Relaxed structures from a DFT study of interstitial H in amorphous InGaZnO4 of low density (4.75 g/cm³)

They can include metastable forms and reference structures, such as a clean host or a free molecule. Learned potentials proposed many of the starting structures, and made any amorphous part.

A periodic cell (Ga24HIn24O96Zn24, charge -1), relaxed in HSE06:
169
Lattice="13.9184 0 0 0 13.9184 0 0 0 13.9184" pbc="T T T"
O 1.405 6.202 0.307
In 0.018 4.442 0.432
Ga 10.373 10.744 0.402
O 12.256 11.512 0.429
O 5.906 11.803 0.512
O 9.807 12.553 0.491
O 0.591 0.284 0.675
O 13.281 8.7 0.656
In 0.39 10.489 0.798
In 6.077 0.108 0.88
O 11.485 0.723 0.99
O 9.032 2.711 0.993
O 6.548 5.112 1.149
O 10.505 7.085 1.344
In 7.095 10.368 1.286
O 12.838 2.956 1.52
Zn 7.264 3.322 1.509
Ga 13.193 1.157 1.607
O 4.619 7.761 1.708
In 0.462 7.328 1.841
O 7.426 8.451 1.788
O 13.256 5.628 1.944
O 2.417 12.35 1.885
Zn 9.773 13.873 1.935
In 10.787 2.856 1.997
O 1.866 9.045 2.131
O 10.366 10.082 2.147
O 7.769 0.246 2.182
Zn 12.009 11.404 2.399
In 6.37 6.658 2.521
Zn 11.535 5.877 2.591
In 9.322 8.058 2.706
O 13.867 11.077 2.739
Ga 3.556 8.726 2.812
O 5.271 13.26 2.845
O 7.825 11.424 2.963
Ga 3.849 12.155 2.997
O 10.722 12.537 3.203
O 13.435 0.545 3.308
O 10.481 4.394 3.336
O 4.508 10.394 3.283
O 6.981 2.975 3.351
Ga 7.004 12.989 3.434
O 10.282 1.34 3.468
O 8.22 6.431 3.484
In 0.828 12.865 3.507
Ga 9.522 11.072 3.692
O 13.807 7.906 3.794
Zn 0.748 9.582 3.76
O 5.342 5.615 4.029
In 8.345 1.699 4.121
O 10.81 6.942 4.122
O 9.116 9.324 4.315
Ga 9.512 5.541 4.429
O 3.55 8.056 4.51
O 2.719 12.614 4.467
In 11.758 13.823 4.523
In 5.382 3.513 4.644
Zn 12.177 8.04 4.754
O 7.474 13.865 4.92
Ga 5.284 9.934 4.952
O 6.332 8.412 5.122
O 13.37 12.534 5.075
O 1.34 10.187 5.491
O 9.913 11.519 5.452
O 6.812 10.854 5.607
In 5.143 6.744 5.694
Ga 7.906 9.271 5.663
O 12.115 9.517 5.92
Ga 2.646 11.498 5.894
O 7.862 2.305 6.104
O 9.091 5.21 6.138
O 4.017 10.314 6.188
Zn 13.426 10.976 6.17
O 10.88 0.338 6.293
In 2.609 8.609 6.285
H 7.541 5.846 6.567
Ga 10.578 10.205 6.566
In 6.816 0.663 6.805
Zn 9.702 12.847 6.86
O 6.649 5.985 6.968
O 5.319 12.981 6.972
O 9.069 9.224 7.083
O 3.868 7.259 7.199
Ga 6.69 11.762 7.209
In 8.878 3.604 7.312
O 2.314 12.083 7.577
O 7.979 13.018 7.617
Zn 11.298 1.154 7.914
O 13.663 11.152 8.046
Zn 3.812 13.134 8.037
O 10.598 11.373 8.078
O 1.997 9.027 8.218
O 10.261 2.61 8.384
O 6.951 10.498 8.52
O 6.003 1.281 8.59
Ga 1.409 10.723 8.595
Zn 8.921 10.312 8.748
Zn 6.524 5.507 8.803
Zn 3.677 8.184 8.959
Zn 12.322 12.149 8.993
O 7.741 3.791 9.069
O 12.3 0.227 9.213
O 5.123 4.229 9.357
Ga 6.245 2.813 9.535
O 3.578 13.885 9.749
O 4.317 9.77 9.966
Zn 5.624 0.056 10.055
Ga 5.962 10.504 10.052
Zn 9.842 2.973 10.23
O 7.284 6.637 10.213
O 4.514 6.93 10.186
O 0.584 2.118 10.278
Zn 2.363 1.328 10.373
O 1.764 11.021 10.377
Ga 12.768 1.424 10.521
O 9.543 9.923 10.499
O 9.974 4.996 10.552
O 12.56 11.207 10.719
O 6.054 12.224 10.688
O 11.787 2.924 10.844
In 3.967 4.988 10.844
Zn 2.708 12.599 10.936
O 2.013 5.607 10.985
Ga 5.934 7.578 11.1
O 5.953 1.791 11.161
O 3.125 2.902 11.216
Ga 8.483 5.732 11.239
O 6.681 9.268 11.3
Ga 10.909 10.862 11.272
In 1.12 3.779 11.411
In 11.719 4.872 11.643
Zn 3.214 9.988 11.588
Zn 0.255 10.617 11.554
O 8.961 2.09 11.779
O 10.299 12.495 11.839
O 0.009 8.64 11.859
O 1.96 0.186 12.072
In 8.623 9.021 12.093
O 12.919 0.551 12.173
O 13.636 5.062 12.301
In 1.317 7.06 12.324
Ga 7.366 1.541 12.387
O 7.638 4.554 12.378
O 3.726 11.757 12.398
O 11.621 6.943 12.454
O 8.845 7.057 12.573
O 2.924 8.396 12.61
Zn 5.612 12.156 12.568
O 4.688 4.389 12.739
In 4.46 2.304 12.785
O 5.737 6.992 12.843
O 10.959 9.67 12.82
Ga 0.596 1.076 12.944
Ga 12.442 8.468 12.933
Zn 8.641 12.517 12.859
O 7.153 13.675 12.868
Zn 9.19 3.46 13.166
O 1.148 11.408 13.151
O 0.989 2.846 13.301
Ga 6.213 5.253 13.311
In 11.615 13.293 13.318
O 10.661 4.657 13.482
Ga 10.272 6.459 13.623
O 8.519 10.451 13.588
Zn 4.196 7.719 13.8
In 2.575 12.939 13.81
O 4.191 0.503 13.859
O 6.386 2.147 13.905
